Relaxed surfaces of Hf3Si4TeAs (Cmcm)

Miller indices refer to the conventional cell with roughly a = 3.7 Å, b = 48.8 Å, c = 3.6 Å. A slab's termination, or an adsorbate's site, needn't be the most stable one. Unless it was free, the lattice is the bulk crystal's, which may come from another functional.

A (010) slab (2 As, 6 Hf, 8 Si and 2 Te atoms), relaxed in r2SCAN with the first 10 atoms held:
18
Lattice="3.6479 0 0 0 3.6605 0 0 0 37.2813" pbc="T T F"
Hf 0.912 0 12.984
Si 2.736 1.83 13.739
Si 0.912 1.83 15.292
Hf 2.736 0 16.047
Si 0.912 0 18.174
Si 2.736 1.83 18.167
Hf 0.912 1.83 20.24
Te 2.736 0 21.531
As 0.912 1.83 23.71
Hf 2.736 0 24.602
Te 0.912 0 7.371
Hf 2.736 1.83 8.782
Si 2.736 0 10.854
Si 0.912 1.83 10.86
Si 0.912 0 26.718
Si 2.736 1.83 26.716
Hf 0.912 1.83 28.853
As 2.736 0 29.687

A (131) slab (10 As, 30 Hf, 40 Si and 10 Te atoms), relaxed in r2SCAN:
90
Lattice="5.1678 0 0 1.2786 24.7653 0 0 0 27.7611" pbc="T T F"
Te 4.537 5.4 7.193
Hf 1.95 4.353 7.791
As 1.971 8.675 7.927
Si 1.938 22.895 7.93
Hf 4.525 22.096 8.111
Si 1.973 11.003 8.337
Si 3.287 2.233 8.73
Si 0.612 2.254 8.728
Hf 4.555 9.257 8.692
Si 3.253 19.804 8.926
Si 5.821 19.822 8.926
As 4.559 14.207 9.233
Te 1.967 16.478 9.202
Si 5.778 24.307 9.242
Hf 1.975 13.505 9.47
Hf 1.918 0.052 9.666
Hf 4.55 17.55 9.851
Hf 4.544 4.258 10.146
Te 1.961 5.633 10.235
Si 0.577 11.148 10.289
Si 3.369 11.149 10.29
Hf 1.967 21.749 10.496
Si 4.587 22.5 10.631
As 4.554 7.742 10.675
Hf 1.971 8.76 10.942
Si 0.683 2.057 11.21
Si 3.249 2.057 11.218
Si 3.268 19.417 11.404
Si 5.831 19.415 11.404
Hf 4.558 13.011 11.854
As 1.975 13.973 12.006
Si 3.248 23.765 12.093
Te 4.557 15.95 12.186
Hf 5.844 24.538 12.153
Hf 1.973 17.133 12.346
Si 0.721 10.603 12.66
Si 3.228 10.603 12.66
Hf 1.972 3.975 12.762
Te 4.556 5.184 12.903
Hf 4.538 21.318 13.054
Si 1.959 22.05 13.149
As 1.974 7.227 13.215
Hf 4.558 8.219 13.422
Si 0.68 1.71 13.772
Si 3.273 1.72 13.775
Si 3.263 19.001 13.986
Si 5.856 19.011 13.989
Hf 1.978 12.502 14.339
As 4.562 13.495 14.546
Si 5.855 23.437 14.612
Hf 3.277 24.168 14.707
Te 1.98 15.538 14.858
Hf 4.563 16.746 14.999
Si 0.647 10.118 15.101
Si 3.307 10.119 15.101
Hf 4.563 3.588 15.415
Te 1.979 4.772 15.575
Hf 1.97 20.949 15.608
Si 4.567 21.722 15.668
As 4.56 6.748 15.755
Hf 1.977 7.711 15.907
Si 0.704 1.306 16.357
Si 3.268 1.304 16.357
Si 3.287 18.664 16.543
Si 5.853 18.664 16.551
Hf 4.564 11.962 16.82
As 1.982 12.979 17.086
Si 3.227 22.987 17.131
Hf 5.847 23.738 17.265
Si 0.791 9.573 17.472
Si 3.167 9.573 17.471
Te 4.575 15.089 17.526
Hf 1.991 16.464 17.615
Hf 1.985 3.171 17.911
Hf 4.618 20.669 18.095
Hf 4.561 7.216 18.291
As 1.977 6.515 18.528
Si 2.037 21.18 18.519
Te 4.569 4.244 18.559
Si 0.714 0.9 18.835
Si 3.283 0.917 18.835
Si 3.249 18.488 19.031
Si 5.924 18.467 19.033
Hf 1.981 11.465 19.069
Si 4.563 9.719 19.424
Hf 3.289 23.391 19.65
As 4.565 12.047 19.834
Si 5.876 22.591 19.831
Hf 4.586 16.368 19.97
Te 1.999 15.322 20.568

A (171) slab (10 As, 30 Hf, 40 Si and 10 Te atoms), relaxed in r2SCAN:
90
Lattice="5.1678 0 0 1.2607 26.0785 0 0 0 26.7827" pbc="T T F"
Te 4.573 2.604 7.411
Hf 1.989 1.344 7.639
As 1.988 10.513 7.831
Si 5.847 22.084 8.061
Si 1.959 25.133 8.108
Si 4.534 25.127 8.096
As 1.989 5.448 8.407
Hf 4.572 10.425 8.352
Te 4.566 13.52 8.649
Si 4.487 20.272 8.649
Hf 3.241 22.78 8.613
Si 0.739 8.003 8.768
Si 3.241 8.004 8.768
Hf 1.915 19.602 8.787
Hf 4.573 5.621 9.142
Si 3.242 17.138 9.061
Si 5.843 17.118 9.068
Hf 1.978 14.746 9.508
Hf 4.569 0.71 9.929
Te 1.985 1.956 10.311
Si 1.959 24.381 10.493
Si 4.538 24.378 10.492
Hf 1.988 9.598 10.648
Si 3.274 21.145 10.653
As 4.573 10.515 10.884
Hf 5.825 21.931 10.914
As 4.574 3.8 10.999
Hf 4.551 18.667 11.029
Si 0.668 7.212 11.093
Si 3.311 7.212 11.093
Hf 1.988 4.783 11.395
Te 1.984 12.569 11.369
Si 3.256 16.186 11.416
Si 5.866 16.186 11.418
Si 1.962 19.313 11.356
Hf 4.565 13.747 11.842
Hf 3.253 25.907 12.449
Te 4.575 0.968 12.826
Si 1.95 23.488 12.936
Si 4.56 23.487 12.924
Hf 4.573 8.789 13.033
Si 5.832 20.326 13.087
As 1.989 9.713 13.326
Hf 3.249 21.034 13.332
Si 0.707 6.319 13.391
Si 3.271 6.319 13.392
As 1.99 2.925 13.457
Hf 1.99 17.682 13.451
Hf 4.573 3.848 13.75
Si 4.575 18.39 13.695
Si 3.29 15.228 13.846
Si 5.847 15.229 13.858
Te 4.571 11.669 13.956
Hf 1.986 12.809 14.334
Hf 5.842 24.969 14.941
Te 1.995 0.068 15.414
Hf 1.99 7.854 15.388
Si 3.277 19.403 15.427
Si 1.984 22.53 15.366
Si 4.541 22.53 15.365
Si 0.668 5.426 15.69
Si 3.311 5.425 15.69
As 4.573 8.838 15.784
Hf 5.856 20.049 15.754
As 4.574 2.122 15.899
Hf 4.582 16.785 15.868
Hf 1.991 3.04 16.135
Si 1.965 17.571 16.13
Si 0.701 14.338 16.291
Si 3.28 14.335 16.29
Te 1.993 10.682 16.472
Hf 4.577 11.928 16.854
Hf 3.261 23.97 17.275
Hf 4.574 7.017 17.641
Si 1.997 21.578 17.721
Si 4.564 21.598 17.714
Si 0.738 4.634 18.015
Si 3.24 4.634 18.015
Hf 3.325 19.114 17.996
Si 5.92 18.444 18.133
Te 5.841 25.196 18.134
Hf 1.999 15.936 18.17
Hf 4.574 2.213 18.43
As 1.99 7.189 18.376
Si 0.705 13.589 18.687
Si 3.281 13.583 18.674
Si 4.56 16.632 18.722
As 1.99 2.125 18.952
Hf 1.99 11.294 19.144
Te 4.574 10.034 19.372

A (151) slab (10 As, 30 Hf, 40 Si and 10 Te atoms), relaxed in r2SCAN:
90
Lattice="5.1678 0 0 -1.3143 25.2988 0 0 0 27.0244" pbc="T T F"
As 4.583 11.022 7.593
Si 1.962 20.897 7.627
Hf -0.625 20.052 7.715
Te 1.979 3.064 7.856
Hf 1.999 11 8.131
Hf 4.559 1.827 8.208
Te 1.993 14.086 8.155
Si 0.668 17.691 8.265
Si 3.281 17.67 8.254
As 4.578 6.078 8.613
Si 0.661 8.643 8.771
Si 3.337 8.641 8.77
Hf -0.595 15.37 8.901
Si -0.588 24.907 8.88
Si 1.907 24.93 8.88
Si 0.624 22.127 9.095
Hf 1.995 6.31 9.344
Hf 3.214 22.614 9.57
Hf 1.991 19.429 10.022
Si -0.559 20.171 10.262
Hf 4.582 10.392 10.504
Hf 1.986 1.452 10.565
As 1.999 11.326 10.646
Si 0.682 16.997 10.67
Si 3.294 17 10.669
Te 4.57 2.737 10.796
Te -0.59 13.399 10.964
Si 0.736 8.057 11.15
Si 3.259 8.057 11.15
As 1.994 4.647 11.339
Hf 1.993 14.617 11.321
Si -0.627 24.415 11.342
Si 1.978 24.417 11.332
Hf 4.579 5.664 11.653
Si 3.26 21.257 11.853
Hf 0.692 22.027 12.008
Hf -0.611 18.697 12.524
Si 1.98 19.423 12.704
Hf 2 9.8 12.945
Hf 4.581 0.821 13.133
As 4.584 10.748 13.164
Si 0.715 16.285 13.178
Si 3.278 16.277 13.171
Te 1.996 1.993 13.41
Si 0.696 7.371 13.512
Si 3.301 7.372 13.512
Te 2.001 12.749 13.614
Si 1.967 23.756 13.846
As 4.581 3.994 13.861
Hf -0.584 13.921 13.891
Si -0.596 23.764 13.853
Hf 1.997 4.943 14.079
Si 0.703 20.618 14.321
Hf 3.294 21.344 14.5
Hf 1.99 18.014 15.016
Si -0.578 18.784 15.172
Hf 4.585 9.078 15.372
Hf 2.003 0.126 15.703
As 2.003 10.095 15.686
Si 0.704 15.625 15.693
Si 3.309 15.626 15.683
Si 0.738 6.685 15.874
Si 3.26 6.686 15.874
Te 4.586 1.343 16.061
Te -0.574 12.005 16.228
As 1.997 3.416 16.378
Si -0.611 23.041 16.355
Si 2 23.044 16.354
Hf 4.582 4.351 16.521
Hf 2.01 13.29 16.459
Si 3.241 19.87 16.762
Hf 0.692 20.612 17.002
Hf -0.532 17.427 17.454
Hf 2.002 8.432 17.681
Si 2.058 17.914 17.93
Si 0.775 15.111 18.145
Si 3.27 15.135 18.145
Hf 3.277 24.672 18.124
Si 0.659 6.101 18.254
Si 3.336 6.099 18.254
As 4.587 8.665 18.411
Hf -0.563 12.916 18.817
Si -0.599 22.371 18.771
Si 2.014 22.35 18.759
Te 2.003 0.656 18.87
Hf 1.998 3.743 18.893
Te 2.017 11.679 19.169
Hf 3.307 19.989 19.31
As 4.581 3.72 19.432
Si 0.72 19.144 19.398

A (131) slab (10 As, 30 Hf, 40 Si and 10 Te atoms), relaxed in r2SCAN with the first 31 atoms held:
90
Lattice="5.1678 0 0 1.2786 24.7653 0 0 0 27.5028" pbc="T T F"
Hf 4.551 12.882 11.664
As 1.967 13.764 11.804
Te 4.551 15.915 12.145
Si 3.254 23.814 12.088
Hf 5.838 24.56 12.206
Hf 1.967 17.19 12.347
Si 0.679 10.565 12.605
Si 3.263 10.56 12.604
Hf 1.976 3.935 12.862
Hf 4.551 21.331 13.003
Te 4.56 5.21 13.064
Si 1.967 22.078 13.121
As 1.976 7.362 13.405
Hf 4.56 8.244 13.545
Si 0.688 1.686 13.814
Si 3.272 1.693 13.815
Si 3.263 19.029 13.946
Si 5.847 19.035 13.947
Hf 1.976 12.478 14.216
As 4.56 13.359 14.356
Si 5.847 23.409 14.64
Te 1.976 15.511 14.697
Hf 3.263 24.155 14.758
Hf 4.56 16.786 14.899
Si 0.688 10.156 15.156
Si 3.272 10.161 15.157
Hf 4.569 3.531 15.414
Te 1.985 4.806 15.616
Hf 1.976 20.927 15.555
Si 4.56 21.673 15.673
As 4.569 6.958 15.957
Te 4.563 5.666 7.434
Si 2.775 11.057 7.752
Si 5.382 11.519 7.811
Hf 1.971 4.502 7.927
Si 1.953 23.004 7.92
As 1.983 8.652 7.972
Hf 4.533 22.165 8.098
Hf 4.545 9.007 8.614
As 4.565 13.739 8.715
Si 3.296 2.343 8.773
Si 0.624 2.37 8.773
Si 3.278 19.858 8.918
Si 5.82 19.88 8.915
Hf 1.959 13.254 9.283
Te 1.999 16.395 9.283
Si 5.783 24.367 9.264
Hf 1.927 0.131 9.671
Hf 4.569 17.643 9.833
Si 0.645 10.925 10.167
Si 3.25 10.95 10.172
Hf 4.553 4.337 10.289
Te 1.969 5.653 10.417
Hf 1.98 21.799 10.458
Si 4.595 22.554 10.617
As 4.557 7.636 10.815
Hf 1.972 8.647 10.994
Si 0.685 2.084 11.255
Si 3.253 2.086 11.264
Si 3.278 19.459 11.389
Si 5.838 19.461 11.388
Hf 1.983 7.862 16.022
Si 0.701 1.264 16.379
Si 3.264 1.262 16.377
Si 3.286 18.635 16.5
Si 5.854 18.635 16.508
Hf 4.566 12.083 16.702
As 1.982 13.014 16.905
Si 3.222 22.934 17.144
Te 4.573 15.067 17.305
Hf 5.839 23.691 17.303
Hf 1.99 16.382 17.472
Si 0.709 9.766 17.74
Si 3.257 9.769 17.735
Hf 1.982 3.082 17.935
Hf 4.613 20.578 18.094
Hf 4.562 7.417 18.425
Te 4.563 4.351 18.547
Si 2.035 21.127 18.492
Si 0.723 0.848 18.85
Si 3.267 0.871 18.856
As 1.978 7.294 18.851
Si 3.253 18.346 18.997
Si 5.92 18.328 18.997
Hf 1.986 11.816 19.11
As 4.57 11.842 19.581
Hf 3.289 23.323 19.661
Hf 4.584 16.171 19.812
Si 5.866 22.485 19.842
Te 1.997 14.947 20.292

A (111) slab (8 As, 24 Hf, 32 Si and 8 Te atoms), relaxed in r2SCAN with the first 30 atoms held:
72
Lattice="5.1678 0 0 -1.2964 24.4942 0 0 0 25.321" pbc="T T F"
Si 1.958 0.469 10.766
Hf 4.542 1.223 10.806
Hf 1.958 5.41 11.027
Te 4.542 6.699 11.095
As 1.958 8.875 11.21
Hf 4.542 9.766 11.257
Hf 1.958 14.047 11.483
As -0.626 14.938 11.53
Te 1.958 17.114 11.645
Hf -0.626 18.403 11.713
Hf 1.958 22.59 11.935
Si -0.626 23.344 11.974
Si 0.671 3.272 12.208
Si 3.254 3.279 12.208
Si 0.671 11.836 12.66
Si 3.254 11.841 12.661
Si 0.671 20.398 13.113
Si 3.254 20.405 13.113
Si 4.551 0.332 13.347
Hf 1.967 1.087 13.386
Hf 4.551 5.274 13.608
Te 1.967 6.563 13.676
As 4.551 8.739 13.791
Hf 1.967 9.63 13.838
Hf -0.617 13.91 14.064
As 1.967 14.802 14.111
Te -0.617 16.977 14.226
Hf 1.967 18.267 14.294
Hf -0.617 22.453 14.515
Si 1.967 23.208 14.555
Si 4.496 0.527 8.055
Te 1.955 6.624 8.066
Si 1.96 12.371 8.148
Si 3.23 20.813 8.152
Si 0.701 20.92 8.154
Hf 1.929 1.281 8.359
As 4.541 9.261 8.452
As 1.958 14.743 8.472
Hf 4.538 5.533 8.63
Te -0.632 17.389 8.737
Hf 1.958 9.747 8.819
Si 1.877 23.282 9.022
Hf -0.624 14.211 9.105
Hf 1.949 18.699 9.153
Hf -0.705 22.845 9.402
Si 0.652 3.386 9.588
Si 3.243 3.383 9.591
Si 0.597 11.946 10.154
Si 3.322 11.945 10.153
Si 0.659 20.58 10.59
Si 3.237 20.583 10.59
Si 0.688 3.094 14.73
Si 3.266 3.097 14.731
Si 0.603 11.731 15.168
Si 3.328 11.73 15.167
Si 0.682 20.294 15.73
Si 3.273 20.29 15.733
Hf 4.63 0.831 15.919
Hf 1.976 4.978 16.168
Hf 4.549 9.466 16.216
Si 2.048 0.394 16.299
Hf 1.967 13.929 16.502
Te 4.557 6.287 16.584
Hf -0.613 18.143 16.691
As 1.967 8.934 16.849
As -0.616 14.415 16.868
Hf 1.996 22.396 16.962
Si 3.224 2.757 17.167
Si 0.695 2.863 17.169
Si 1.965 11.305 17.173
Te 1.97 17.053 17.255
Si -0.571 23.15 17.265

A (111) slab (8 As, 24 Hf, 32 Si and 8 Te atoms), relaxed in r2SCAN with the first 30 atoms held:
72
Lattice="5.1678 0 0 -1.2964 24.4942 0 0 0 24.8692" pbc="T T F"
Hf 1.958 5.41 10.575
Te 4.542 6.699 10.643
As 1.958 8.875 10.758
Hf 4.542 9.766 10.805
Hf 1.958 14.047 11.031
As -0.626 14.938 11.078
Te 1.958 17.114 11.193
Hf -0.626 18.403 11.261
Hf 1.958 22.59 11.483
Si -0.626 23.344 11.522
Si 0.671 3.272 11.756
Si 3.254 3.279 11.756
Si 0.671 11.836 12.208
Si 3.254 11.841 12.209
Si 0.671 20.398 12.661
Si 3.254 20.405 12.661
Si 4.551 0.332 12.895
Hf 1.967 1.087 12.934
Hf 4.551 5.274 13.156
Te 1.967 6.563 13.224
As 4.551 8.739 13.339
Hf 1.967 9.63 13.386
Hf -0.617 13.91 13.612
As 1.967 14.802 13.659
Te -0.617 16.977 13.774
Hf 1.967 18.267 13.842
Hf -0.617 22.453 14.063
Si 1.967 23.208 14.103
Si 0.679 3.143 14.337
Si 3.263 3.136 14.336
Si 4.509 0.502 7.627
Te 1.952 6.642 7.644
Si 3.231 20.782 7.694
Si 0.694 20.866 7.695
Hf 1.941 1.248 7.941
As 4.529 9.721 7.899
Hf 4.538 5.46 8.201
As 1.971 14.353 8.167
Te -0.632 17.32 8.238
Hf 1.955 9.777 8.416
Si 1.894 23.222 8.545
Hf -0.619 14.255 8.657
Hf 1.948 18.667 8.696
Hf -0.69 22.813 8.948
Si 3.25 3.345 9.166
Si 0.663 3.352 9.161
Si 0.679 11.957 9.633
Si 3.257 11.958 9.578
Si 0.663 20.564 10.133
Si 3.238 20.567 10.134
Si 2.024 0.345 10.327
Hf 4.564 1.176 10.383
Si 3.219 11.686 14.618
Si 0.735 11.712 14.672
Si 0.686 20.322 15.257
Si 3.262 20.318 15.258
Hf 4.626 0.85 15.475
Hf 1.963 5.029 15.742
Si 2.047 0.39 15.837
Hf 4.565 9.493 15.785
Hf 1.971 13.752 16.024
Te 4.527 6.358 16.155
Hf -0.617 18.222 16.227
As 1.958 9.049 16.458
Hf 1.994 22.403 16.512
As -0.617 14.504 16.574
Si 4.321 12.145 16.68
Si 3.218 2.785 16.752
Si 0.68 2.896 16.76
Te 1.966 17.184 16.826
Si -0.576 23.162 16.817
Si 1.355 11.3 17.088

A (061) slab (8 As, 24 Hf, 32 Si and 8 Te atoms), relaxed in r2SCAN:
72
Lattice="3.6605 0 0 1.8303 26.7967 0 0 0 27.5838" pbc="T T F"
Te 3.66 6.21 7.124
Si 3.661 24.608 7.634
As 3.66 15.465 7.7
Si 3.66 2.284 7.897
Si 3.661 11.376 8.045
Si 3.661 20.766 8.158
Hf 1.83 4.398 8.59
Hf 1.83 26.444 8.674
Hf 1.83 13.502 8.849
Hf 3.661 8.739 8.888
Hf 3.661 18.206 8.964
Hf 1.83 22.895 8.954
Si 1.83 1.648 9.432
Si 1.83 10.76 9.581
Si 1.83 20.152 9.705
Si 3.66 24.867 9.94
As 1.83 7.156 9.997
Te 1.83 16.263 9.991
Te 3.66 4.602 10.801
As 3.66 13.532 10.817
Si 3.661 22.7 10.927
Si 3.661 0.814 11.177
Si 3.661 10.018 11.342
Si 3.661 19.35 11.466
Hf 1.83 24.89 11.925
Hf 1.83 2.722 12.038
Hf 3.661 7.341 12.095
Hf 1.83 11.983 12.188
Hf 3.661 16.718 12.239
Hf 1.83 21.297 12.345
Si 1.83 0.055 12.8
Si 1.83 9.297 12.958
Si 1.83 18.596 13.095
Si 3.661 23.397 13.245
Te 1.83 14.78 13.35
As 1.83 5.722 13.363
Te 3.66 3.078 14.234
As 3.66 12.136 14.22
Si 3.661 21.258 14.339
Si 1.83 26.059 14.489
Si 3.661 8.561 14.626
Si 3.661 17.803 14.783
Hf 1.83 23.358 15.239
Hf 1.83 1.14 15.344
Hf 3.66 5.875 15.396
Hf 1.83 10.517 15.489
Hf 3.661 15.136 15.546
Hf 1.83 19.764 15.659
Si 3.66 25.305 16.117
Si 1.83 7.84 16.242
Si 1.83 17.044 16.407
Si 3.661 21.955 16.656
As 1.83 4.326 16.767
Te 1.83 13.256 16.783
Te 3.66 1.595 17.593
As 3.661 10.702 17.586
Si 3.661 19.788 17.643
Si 1.83 24.502 17.879
Si 3.661 7.098 18.003
Si 3.661 16.21 18.151
Hf 1.83 21.76 18.629
Hf 3.66 26.448 18.62
Hf 3.661 4.356 18.735
Hf 1.83 9.119 18.696
Hf 1.83 18.211 18.91
Hf 3.661 13.46 18.994
Si 3.66 23.888 19.426
Si 1.83 6.482 19.539
Si 1.83 15.574 19.687
As 1.831 2.393 19.884
Si 3.661 20.047 19.95
Te 1.83 11.648 20.46

A (150) slab (12 As, 36 Hf, 48 Si and 12 Te atoms), relaxed in r2SCAN with the first 42 atoms held:
108
Lattice="7.2958 0 0 0 26.116 0 0 0 25.3507" pbc="T T F"
As 0.912 13.101 10.928
As 4.56 13.101 10.928
Si 2.736 2.48 10.994
Si 6.384 2.48 10.994
Si 0.912 7.275 11.154
Si 4.56 7.275 11.154
Te 0.912 22.111 11.466
Te 4.56 22.111 11.466
Si 0.912 16.588 11.578
Si 4.56 16.588 11.578
Hf 2.736 5.283 11.899
Hf 6.384 5.283 11.899
Si 0.912 25.902 12.001
Si 4.56 25.902 12.001
Hf 0.912 9.851 12.144
Hf 4.56 9.851 12.144
Hf 2.736 14.578 12.33
Hf 6.384 14.578 12.33
Hf 0.912 19.234 12.542
Hf 4.56 19.234 12.542
Hf 2.736 23.961 12.728
Hf 6.384 23.961 12.728
Si 2.736 7.91 12.871
Si 6.384 7.91 12.871
Hf 0.912 2.413 12.973
Hf 4.56 2.413 12.973
Si 2.736 17.224 13.294
Si 6.384 17.224 13.294
Te 2.736 11.701 13.406
Te 6.384 11.701 13.406
Si 2.736 0.421 13.718
Si 6.384 0.421 13.718
Si 0.912 5.217 13.878
Si 4.56 5.217 13.878
As 2.736 20.711 13.944
As 6.384 20.711 13.944
Si 2.736 3.762 14.422
Si 6.384 3.762 14.422
As 0.912 14.383 14.357
As 4.56 14.383 14.357
Si 0.912 8.557 14.582
Si 4.56 8.557 14.582
As 0.907 13.652 7.058
Si 2.735 1.395 7.601
Te 0.911 20.75 7.665
Te 4.56 20.751 7.664
Si 0.896 5.952 7.772
Si 4.576 5.951 7.773
Si 4.56 15.588 8.232
Si 0.909 15.727 8.168
Hf 2.737 3.91 8.51
Hf 6.384 4 8.555
Si 0.96 24.569 8.668
Si 4.511 24.568 8.666
Hf 0.918 8.396 8.794
Hf 4.555 8.397 8.795
Hf 6.427 13.55 9.063
Hf 2.69 13.552 9.058
Hf 2.736 22.439 9.23
Hf 6.383 22.438 9.236
Hf 4.56 18.137 9.258
Hf 0.912 18.183 9.273
Si 2.736 6.486 9.373
Si 6.384 6.51 9.411
Hf 0.978 1.066 9.567
Hf 4.493 1.067 9.568
Te 2.74 10.464 9.554
Te 6.382 10.452 9.59
Si 2.743 16.081 9.828
Si 6.376 16.08 9.829
Si 6.383 25.158 10.125
Si 2.736 25.179 10.256
Si 0.917 3.91 10.437
Si 4.555 3.911 10.438
As 2.74 19.61 10.51
As 6.38 19.612 10.508
Si 4.561 17.912 14.905
Te 0.917 23.369 14.919
Te 4.554 23.392 14.914
Si 0.911 17.828 15.221
Hf 6.383 6.574 15.319
Hf 2.736 6.539 15.391
Si 0.913 1.075 15.497
Si 4.558 1.075 15.5
Hf 0.909 11.247 15.596
Hf 4.562 11.259 15.587
Hf 2.84 15.837 15.649
Hf 6.28 15.835 15.651
Hf 4.56 20.627 15.909
Hf 0.912 20.602 15.958
Si 2.737 9.22 16.126
Hf 2.732 25.22 16.142
Hf 6.387 25.185 16.121
Si 6.382 9.183 16.168
Hf 0.867 3.672 16.362
Hf 4.604 3.671 16.361
Si 2.927 18.445 16.628
Si 6.193 18.444 16.63
Si 2.736 1.632 17.103
Si 6.383 1.575 17.077
Te 2.726 13.039 17.077
Te 6.391 13.035 17.088
As 2.726 22.457 17.2
As 6.393 22.456 17.199
Si 0.964 6.37 17.384
Si 4.507 6.373 17.385
Si 6.383 5.228 17.831
As 4.56 16.84 17.8

A (041) slab (6 As, 18 Hf, 24 Si and 6 Te atoms), relaxed in r2SCAN:
54
Lattice="3.6605 0 0 1.8303 25.525 0 0 0 25.8269" pbc="T T F"
Si 3.661 19.004 7.641
As 3.661 13.804 7.872
Hf 1.83 21.069 8.224
Te 3.66 4.519 8.403
Si 3.66 23.095 8.515
Si 3.66 9.789 8.624
Hf 3.661 16.547 8.764
Hf 1.83 11.997 9.239
Si 1.83 18.558 9.261
Si 3.66 0.701 9.583
Hf 3.66 7.299 9.792
Hf 1.83 2.852 10.003
Te 1.83 14.83 10.114
Si 3.66 21.349 10.101
Si 1.83 9.383 10.235
Hf 1.83 23.615 10.558
As 1.83 5.871 11.087
Si 3.661 18.042 11.1
Si 1.83 0.212 11.163
As 3.661 12.261 11.198
Hf 1.83 20.117 11.658
Si 3.661 8.851 12.082
Te 3.66 3.389 12.174
Si 3.66 22.375 12.214
Hf 3.661 15.561 12.261
Hf 1.83 10.888 12.705
Si 1.83 17.544 12.828
Si 1.83 25.164 12.999
Hf 3.661 6.296 13.122
Hf 1.83 1.623 13.566
Si 3.661 20.333 13.613
Si 1.83 8.333 13.745
Te 1.831 13.795 13.653
Hf 1.83 22.592 14.169
As 1.83 4.922 14.629
As 3.661 11.313 14.739
Si 3.661 16.972 14.664
Si 3.66 24.666 14.727
Hf 1.83 19.093 15.269
Si 3.661 7.801 15.592
Te 3.66 2.354 15.713
Si 3.661 21.36 15.726
Hf 3.661 14.332 15.824
Hf 1.83 9.885 16.035
Si 1.83 16.483 16.244
Hf 3.66 5.186 16.587
Si 1.83 24.151 16.566
Hf 1.83 0.637 17.063
Si 1.831 7.394 17.202
Si 3.661 19.614 17.312
Te 1.83 12.665 17.424
Hf 1.83 21.64 17.603
As 1.83 3.38 17.955
Si 3.66 23.705 18.186
